Relaxed structures: amorphous Mo48B40W12

A learned potential made each cell by melting and quenching, and DFT then relaxed it at 0 K.

A cell of the glass, with its volume free (40 B, 48 Mo and 12 W atoms), relaxed in r2SCAN:
100
Lattice="10.6168 0 0 0 10.6168 0 0 0 10.6168" pbc="T T T"
Mo 2.591 8.309 0.172
W 2.146 5.584 0.314
Mo 10.073 0.466 0.638
B 4.903 2.152 0.627
Mo 3.165 0.207 0.666
Mo 7.97 4.248 0.783
Mo 0.377 3.357 0.93
B 6.177 5.586 0.993
Mo 6.029 9.324 0.968
B 0.767 7.681 1.316
B 9.129 2.372 1.391
B 3.868 6.846 1.385
Mo 7.176 1.549 1.518
B 5.765 7.199 1.473
Mo 9.178 8.496 1.469
B 8.114 10.288 1.532
W 2.922 2.801 1.694
B 1.228 1.282 1.918
W 10.169 5.795 1.935
B 3.491 5.046 2.047
B 1.647 4.708 2.346
W 5.586 3.646 2.443
Mo 4.866 0.805 2.525
Mo 1.207 9.634 2.66
Mo 7.486 6.119 2.824
B 6.004 8.102 2.928
W 2.14 6.861 2.999
B 0.103 7.792 2.956
Mo 3.862 9.058 2.964
Mo 9.775 0.946 3.257
Mo 8.512 3.574 3.277
Mo 4.868 6.241 3.31
B 9.195 7.305 3.477
Mo 7.131 9.899 3.545
Mo 0.52 3.19 3.601
B 9.469 9.088 3.685
B 4.291 2.423 3.936
Mo 3.077 4.325 4.139
Mo 2.291 1.344 4.153
B 6.462 4.675 4.156
Mo 6.889 1.745 4.329
Mo 9.932 5.538 4.713
B 5.368 3.542 4.823
B 0.677 10.513 4.898
B 3.259 6.77 4.997
B 1.541 5.963 5.068
Mo 4.587 0.319 5.2
W 5.395 8.144 5.154
Mo 7.988 7.814 5.276
Mo 0.117 8.074 5.253
Mo 2.603 9.176 5.358
W 8.993 10.409 5.561
Mo 4.972 5.51 5.884
W 7.64 4.545 5.962
Mo 1.127 3.765 6.109
B 2.731 5.465 6.197
Mo 9.268 2.429 6.285
Mo 3.714 2.929 6.351
B 0.28 9.895 6.482
B 8.959 6.328 6.653
W 6.096 2.103 6.771
B 9.774 4.706 6.819
B 4.647 9.294 6.814
Mo 1.83 0.872 6.914
Mo 6.776 10.038 6.991
Mo 0.658 6.325 7.214
Mo 3.516 7.44 7.366
Mo 6.621 7.075 7.547
B 3.174 9.812 7.496
B 7.768 3.196 7.826
B 0.359 2.323 7.852
Mo 9.062 8.249 7.919
B 2.097 2.864 8.019
Mo 5.754 4.502 8.034
B 7.793 1.384 8.118
Mo 1.209 8.77 8.108
Mo 9.925 0.307 8.25
Mo 3.127 4.884 8.289
B 6.052 0.815 8.616
Mo 8.499 5.264 8.63
Mo 0.549 4.323 8.879
Mo 3.988 1.93 8.995
B 2.036 6.784 9.031
W 4.818 9.593 9.042
B 2.616 10.405 9.051
B 6.774 8.511 9.203
Mo 9.261 2.566 9.555
Mo 1.364 1.632 9.737
Mo 6.59 2.667 9.686
W 7.734 10.398 9.821
B 6.556 5.205 9.943
Mo 4.924 6.927 9.933
B 10.043 9.237 9.858
B 1.056 10.063 9.922
B 2.414 3.52 10.042
Mo 10.573 7.025 9.966
B 5.536 0.705 10.459
B 9.766 5.007 10.485
Mo 7.702 7.048 10.522
W 4.525 4.28 10.602

A cell of the glass, with its volume free (40 B, 48 Mo and 12 W atoms), relaxed in r2SCAN:
100
Lattice="10.6154 0 0 0 10.6154 0 0 0 10.6154" pbc="T T T"
Mo 3.201 0.316 0.145
B 5.479 1.243 0.311
Mo 8.974 3.57 0.337
Mo 5.905 3.55 0.364
Mo 3.722 5.775 0.381
W 2.095 8.115 0.522
Mo 0.689 5.209 0.631
Mo 6.832 5.844 0.773
W 5.017 8.395 0.892
Mo 7.152 10.063 0.854
Mo 9.751 0.912 1.025
B 0.308 3.032 1.324
W 2.716 3.657 1.363
Mo 9.74 8.938 1.381
B 1.191 10.114 1.364
B 5.008 10.531 1.424
B 0.333 7.135 1.798
Mo 7.046 1.877 2.084
B 7.581 4.053 2.081
Mo 9.131 5.778 2.128
B 5.236 6.562 2.058
B 3.584 7.288 2.126
Mo 4.325 1.807 2.229
Mo 1.593 1.54 2.359
Mo 7.344 7.802 2.575
B 1.133 8.531 2.611
B 0.935 3.887 2.725
Mo 3.168 9.695 2.694
Mo 5.274 4.576 2.937
Mo 9.473 2.63 3.014
W 1.914 6.185 3.03
Mo 8.406 10.295 3.403
Mo 5.709 10.047 3.501
Mo 0.376 10.432 3.678
W 4.779 7.425 4.044
Mo 10.102 7.683 4.022
B 3.326 0.963 4.167
Mo 2.774 3.231 4.202
B 8.415 6.244 4.166
B 7.694 1.761 4.307
B 6.675 6.197 4.343
B 0.72 2.191 4.391
W 7.66 4.149 4.409
Mo 5.464 2.08 4.512
Mo 0.077 4.615 4.597
Mo 2.126 8.398 4.812
B 4.78 4.081 5.078
B 0.96 6.559 5.274
W 7.645 8.068 5.328
Mo 3.012 5.557 5.428
B 9.399 9.727 5.356
B 5.566 8.989 5.468
Mo 9.54 1.454 5.578
B 2.608 1.551 5.705
Mo 7.049 0.13 5.784
B 9.262 3.669 6.038
Mo 4.058 10.516 6.033
Mo 5.844 5.643 6.39
Mo 9.102 5.87 6.418
B 9.857 8.341 6.359
Mo 0.913 10.062 6.483
B 5.545 1.406 6.564
W 1.064 2.992 6.552
B 0.952 5.355 6.57
Mo 7.189 2.886 6.73
Mo 4.016 7.748 6.703
W 4.173 3.035 6.922
Mo 1.464 7.367 7.466
Mo 6.369 8.778 7.571
B 7.408 6.757 7.738
B 8.753 7.917 7.693
Mo 8.947 10.296 7.67
B 0.178 1.14 7.885
W 2.506 1.029 8.007
B 10.429 8.71 7.975
Mo 9.341 2.825 8.075
Mo 3.211 5.287 8.055
B 2.235 3.345 8.367
Mo 5.441 0.69 8.591
B 5.19 4.5 8.594
Mo 0.193 4.925 8.622
B 8.992 6.372 8.589
B 5.933 2.958 8.694
Mo 3.652 9.288 8.828
W 7.433 4.763 8.854
Mo 5.408 6.782 9.009
B 3.192 7.22 9.163
B 7.315 10 9.227
B 9.754 1.058 9.383
B 1.81 6.28 9.602
B 5.832 9.139 9.639
Mo 0.706 10.054 9.552
Mo 3.86 2.747 9.729
Mo 7.558 1.646 9.762
B 2.177 4.379 9.811
Mo 0.944 2.377 9.916
W 10.43 7.467 9.927
Mo 7.772 7.779 9.97
B 8.902 10.194 10.017
B 9.029 5.696 10.269

A cell of the glass, with its volume free (40 B, 48 Mo and 12 W atoms), relaxed in r2SCAN:
100
Lattice="10.6325 0 0 0 10.6325 0 0 0 10.6325" pbc="T T T"
B 0.398 5.52 0.133
Mo 6.4 5.955 0.141
Mo 4.103 8.187 0.223
B 2.008 2.916 0.385
B 4.974 2.39 0.48
Mo 0.869 9.287 0.62
Mo 8.598 1.781 1.038
Mo 8.925 4.831 0.974
B 9.763 10.577 1.009
Mo 2.186 6.677 1.07
Mo 6.486 3.636 1.325
B 5.748 9.617 1.302
Mo 0.642 1.571 1.448
W 3.992 4.458 1.352
B 7.904 7.02 1.494
Mo 3.202 1.811 1.856
W 1.136 4.293 1.854
Mo 10.182 6.963 1.917
Mo 8.009 9.376 1.928
W 5.942 1.078 2.168
Mo 5.826 7.487 2.232
B 9.935 3.085 2.367
W 3.694 9.683 2.368
B 1.796 0.268 2.891
W 10.096 0.016 3.22
B 4.758 2.92 3.214
Mo 1.38 8.539 3.236
B 1.303 6.179 3.306
B 7.777 0.607 3.427
W 8.003 2.984 3.436
Mo 3.61 6.765 3.371
B 9.64 8.51 3.547
Mo 5.703 4.939 3.746
Mo 10.027 4.844 3.841
Mo 7.916 7.028 3.754
Mo 2.68 4.075 3.927
Mo 5.836 9.599 3.885
B 10.512 7.037 4.199
Mo 0.595 2.277 4.32
W 3.507 1.306 4.42
B 1.401 0.006 4.586
B 7.848 4.827 4.68
B 8.745 1.297 4.835
B 4.599 3.255 4.997
Mo 6.326 1.397 5.135
W 8.284 9.645 5.074
Mo 3.227 9.074 5.162
B 4.024 5.049 5.363
B 10.361 0.511 5.511
Mo 5.164 7.048 5.555
Mo 0.253 8.89 5.596
B 7.137 6.001 5.652
Mo 1.957 6.481 5.678
B 4.547 0.021 5.812
B 7.422 7.681 5.888
W 0.442 4.231 6.096
Mo 9.402 6.388 6.083
Mo 8.5 3.167 6.187
Mo 5.962 4.255 6.461
Mo 2.001 0.501 6.656
Mo 2.926 3.352 6.739
W 6.063 9.373 6.705
B 3.443 7.739 6.95
B 9.743 10.317 6.94
B 1.912 8.588 6.995
Mo 7.769 0.708 7.413
Mo 4.707 1.584 7.391
B 0.398 7.577 7.367
B 1.779 5.235 7.634
Mo 8.792 8.483 7.617
Mo 10.471 1.611 7.725
B 6.667 2.625 7.691
W 4.003 5.69 7.679
B 4.97 7.765 7.823
B 9.841 3.777 7.9
Mo 6.923 6.553 7.95
B 0.956 3.697 8.148
Mo 3.658 9.672 8.065
Mo 10.275 5.851 8.629
Mo 0.571 9.544 8.568
B 5.673 10.617 8.581
Mo 2.156 7.272 8.871
Mo 7.982 3.72 9.102
Mo 5.172 3.814 9.205
B 5.141 6.881 9.286
B 8.917 1.681 9.415
Mo 1.983 1.219 9.507
B 8.211 5.762 9.55
Mo 6.406 8.907 9.648
Mo 2.319 4.528 9.654
Mo 6.634 1.472 9.838
Mo 8.755 10.153 9.775
B 2.529 9.582 9.909
B 10.423 0.884 10.104
W 10.514 3.263 10.076
B 4.003 5.931 10.165
B 3.541 2.639 10.278
Mo 8.841 7.627 10.261
B 0.394 7.275 10.354
Mo 4.337 0.296 10.47

A cell of the glass, with its volume free (40 B, 48 Mo and 12 W atoms), relaxed in r2SCAN:
100
Lattice="10.6056 0 0 0 10.6056 0 0 0 10.6056" pbc="T T T"
Mo 0.483 4.236 0.252
Mo 5.461 10.159 0.391
W 7.853 3.411 0.48
W 5.705 7.284 0.498
Mo 3.199 3.025 0.704
W 8.731 7.926 0.72
Mo 8.639 0.187 0.794
B 7.13 5.635 0.847
Mo 0.982 1.352 0.909
Mo 3.219 8.132 0.899
Mo 0.805 9.461 1.047
Mo 3.169 5.514 1.093
Mo 0.718 6.841 1.567
Mo 3.523 0.471 1.681
B 6.991 9.223 1.65
Mo 8.984 5.27 2.001
B 4.913 2.315 2.072
B 1.408 3.04 2.106
Mo 9.734 2.529 2.249
Mo 5.685 4.479 2.172
Mo 6.944 1.504 2.503
B 4.59 6.724 2.494
B 9.967 8.419 2.483
B 10.264 0.267 2.674
B 1.612 0.092 2.788
Mo 7.042 7.047 2.778
B 2.586 9.303 2.769
B 7.768 3.556 2.892
Mo 5.08 9.001 2.995
Mo 1.132 4.789 3.199
B 3.742 5.25 3.313
Mo 3.267 3.026 3.428
B 4.915 1.396 3.514
Mo 8.234 9.286 3.495
Mo 2.57 7.225 3.596
W 0.973 1.701 4.07
Mo 9.943 6.737 4.051
W 0.658 9.214 4.124
Mo 3.314 0.212 4.436
B 7.538 2.665 4.388
Mo 9.638 3.806 4.642
Mo 7.43 5.091 4.625
Mo 8.994 0.904 4.672
W 5.154 6.428 4.678
B 6.517 8.375 4.714
W 5.327 3.436 5.033
B 8.092 7.477 4.967
Mo 6.278 0.79 5.179
B 1.256 3.65 5.244
Mo 2.88 5.113 5.409
B 0.559 5.357 5.359
B 2.546 8.809 5.37
B 3.341 7.323 5.694
B 9.573 8.046 5.811
Mo 4.793 9.029 5.973
B 6.747 7.149 6.103
Mo 2.942 2.505 6.32
W 1.114 7.317 6.403
B 4.344 0.67 6.534
Mo 0.095 2.08 6.52
Mo 7.697 9.198 6.517
W 7.846 2.851 6.604
Mo 10.319 9.943 6.581
Mo 9.17 5.73 6.698
Mo 2.178 10.501 6.825
B 4.328 4.22 6.929
B 2.96 8.4 7.113
Mo 6.348 5.196 7.234
B 8.909 0.902 7.28
W 0.987 4.556 7.432
B 5.765 10.409 7.403
Mo 3.89 6.393 7.618
Mo 5.387 2.349 7.677
B 7.334 7.237 7.722
B 1.623 2.24 8.066
Mo 9.602 7.788 8.305
B 8.956 10.018 8.381
Mo 9.42 3.308 8.6
B 7.107 3.521 8.808
B 5.859 6.939 8.796
Mo 3.12 4.003 8.919
B 10.146 5.407 8.885
Mo 4.364 8.908 8.867
Mo 1.566 9.018 8.883
B 5.483 0.396 8.96
Mo 0.077 0.794 9.066
Mo 3.244 1.051 9.144
Mo 7.669 1.136 9.086
Mo 7.147 8.861 9.26
Mo 7.972 5.775 9.423
W 1.561 6.368 9.398
B 1.565 2.515 9.736
B 3.849 6.548 9.825
W 5.446 4.806 9.929
B 9.837 9.396 9.884
B 0.131 7.909 10.212
B 10.039 6.31 10.383
B 2.93 9.959 10.418
B 9.532 2.098 10.508
Mo 5.559 2.182 10.488

A cell of the glass, with its volume free (40 B, 48 Mo and 12 W atoms), relaxed in r2SCAN:
100
Lattice="10.6336 0 0 0 10.6336 0 0 0 10.6336" pbc="T T T"
W 0 5.793 0.071
B 9.524 3.914 0.193
Mo 9.515 1.763 0.387
Mo 6.832 2.729 0.433
Mo 5.381 6.837 0.59
B 9.048 7.515 0.568
B 10.173 10.32 0.585
B 7.494 0.437 0.716
W 0.621 8.417 0.724
B 3.815 10.429 0.763
Mo 2.562 1.843 1.083
B 6.555 4.775 1.253
Mo 2.545 6.517 1.293
B 2.342 9.717 1.437
Mo 5.278 1.252 1.682
W 4.36 4.311 1.719
B 6.7 10.022 1.83
Mo 0.878 3.923 1.883
W 8.614 4.277 2.081
Mo 4.523 8.709 2.098
Mo 8.83 9.326 2.133
B 8.23 7.225 2.241
B 6.813 8.291 2.202
Mo 0.495 0.405 2.313
Mo 10.411 6.824 2.618
B 4.194 6.413 2.715
W 7.901 1.27 2.801
B 9.904 2.483 2.906
Mo 6.404 6.17 2.96
W 3.376 0.237 3.096
Mo 2.109 8.33 3.441
Mo 6.362 3.413 3.502
B 8.637 6.025 3.479
Mo 3.663 2.942 3.764
Mo 2.351 5.451 3.833
Mo 6.177 9.846 3.92
Mo 1.37 2.116 3.99
B 8.533 3.056 4.024
B 5.407 1.39 4.054
B 4.716 5.151 4.144
W 10.306 4.457 4.342
B 7.999 4.742 4.322
B 8.434 10.24 4.388
B 1.544 10.537 4.357
Mo 7.992 7.951 4.478
Mo 10.486 8.996 4.628
B 0.569 6.637 4.687
W 4.402 7.513 4.69
Mo 9.643 1.393 5.004
Mo 3.865 0.54 5.629
B 1.991 9.457 5.573
W 6.974 1.083 5.795
Mo 6.55 5.784 5.777
Mo 5.194 3.139 5.898
B 1.164 5.326 5.862
Mo 1.937 3.207 6.188
Mo 8.269 3.632 6.232
W 3.637 5.285 6.2
Mo 1.958 7.37 6.25
Mo 5.952 8.836 6.313
W 1.018 0.653 6.547
Mo 9.757 6.427 6.455
B 10.544 4.274 6.575
B 7.755 7.5 6.7
Mo 8.95 9.465 6.703
B 0.689 9.138 6.803
B 10.407 2.602 6.925
B 4.298 7.482 6.952
B 4.959 1.445 7.409
B 2.968 1.259 7.605
B 5.487 4.868 7.568
Mo 3.089 9.468 7.578
Mo 9.008 1.224 7.917
B 7.194 4.809 8.084
B 10.545 10.12 8.139
Mo 6.388 10.458 8.134
Mo 3.808 3.352 8.221
Mo 1.233 5.231 8.204
B 8.653 7.611 8.33
Mo 6.634 2.628 8.384
Mo 6.408 7.019 8.386
B 4.839 8.493 8.461
Mo 9.434 3.956 8.597
W 0.326 7.941 8.612
B 9.696 6.165 8.686
Mo 3.631 6.433 8.738
Mo 1.252 2.291 8.774
Mo 4.16 0.888 9.491
B 7.692 1.011 9.732
Mo 8.915 9.594 9.705
Mo 5.471 4.731 9.783
B 1.787 6.835 9.888
Mo 1.247 10.629 9.904
B 7.701 7.755 9.986
B 0.472 3.594 10.248
Mo 7.978 5.547 10.21
Mo 3.237 8.653 10.164
Mo 2.598 4.454 10.34
Mo 5.981 9.437 10.436
B 4.372 2.821 10.587

A cell of the glass, with its volume free (40 B, 48 Mo and 12 W atoms), relaxed in r2SCAN:
100
Lattice="10.6284 0 0 0 10.6284 0 0 0 10.6284" pbc="T T T"
Mo 1.376 2.171 0.005
Mo 7.462 8.573 0.102
W 4.177 0.906 0.357
B 8.444 10.449 0.428
B 5.392 9.398 0.567
Mo 6.474 5.932 0.785
B 0.402 9.102 0.799
Mo 6.271 3.078 0.932
W 1.328 4.756 1.011
Mo 9.225 1.682 1.119
B 9.873 7.819 1.17
B 5.588 7.869 1.404
Mo 6.619 0.432 1.477
Mo 8.897 4.402 1.606
B 10.309 6.205 1.614
Mo 1.416 0.289 1.789
Mo 3.522 6.121 1.918
Mo 3.664 9.029 1.928
Mo 3.491 2.927 2.185
B 5.176 4.719 2.247
Mo 9.524 9.602 2.431
Mo 0.566 2.864 2.547
W 1.071 7.604 2.574
B 6.985 4.809 2.713
B 5.619 1.946 2.798
W 8.485 6.922 2.943
B 8.222 0.618 3.107
B 2.215 4.616 3.106
Mo 6.585 9.156 3.335
Mo 4.153 0.474 3.437
Mo 7.891 2.725 3.42
B 5.791 3.562 3.355
Mo 5.695 6.728 3.395
W 10.573 5.219 3.604
B 3.139 7.759 3.612
B 2.103 1.372 3.66
B 6.496 0.737 3.778
Mo 1.659 9.626 4.106
Mo 10.372 1.123 4.182
B 4.161 9.023 4.171
B 8.628 8.732 4.268
W 4.218 4.654 4.438
B 10.022 9.69 4.695
Mo 2.086 6.257 4.769
W 1.777 3.253 4.89
B 9.021 5.905 5.089
Mo 5.618 2.264 5.215
Mo 7.123 4.83 5.165
B 5.162 8.009 5.181
W 10.396 7.663 5.281
Mo 8.026 0.086 5.365
Mo 9.539 3.464 5.384
B 5.494 6.265 5.638
Mo 7.32 7.654 5.62
Mo 2.627 0.833 5.867
W 5.336 10.082 5.892
B 3.747 3.055 6.111
Mo 2.872 8.411 6.109
B 3.852 6.171 6.18
B 2.915 4.685 6.313
B 9.51 1.485 6.374
B 0.598 1.913 6.404
Mo 0.492 5.156 6.487
W 0.128 10.255 6.734
Mo 7.562 2.595 7.091
B 6.729 0.542 7.298
Mo 5.177 4.532 7.329
Mo 8.983 6.299 7.372
B 3.719 10.159 7.447
B 7.458 4.781 7.502
Mo 4.953 7.673 7.469
B 8.687 0.531 7.638
B 9.216 4.123 7.621
Mo 2.189 3.189 7.736
W 4.76 1.72 7.809
Mo 7.651 9.147 7.769
B 2.024 9.601 7.767
Mo 0.488 7.888 8.046
Mo 2.748 5.992 8.141
Mo 10.099 2.205 8.452
B 2.766 8.156 8.524
Mo 2.33 0.929 8.72
Mo 6.836 6.543 8.759
Mo 0.414 4.759 9.041
B 8.93 8.012 9.01
Mo 5.37 10.023 9.001
B 6.027 2.953 9.135
B 4.699 5.685 9.309
W 7.324 1.13 9.477
Mo 8.097 3.959 9.614
Mo 9.986 10.334 9.551
B 5.894 4.536 9.718
Mo 3.776 3.604 10.014
Mo 4.303 7.681 10.137
B 10.247 8.268 10.101
Mo 2.17 9.571 10.125
B 3.2 5.703 10.344
Mo 9.257 6.289 10.32
B 10.146 3.431 10.622
Mo 1.486 7.113 10.607
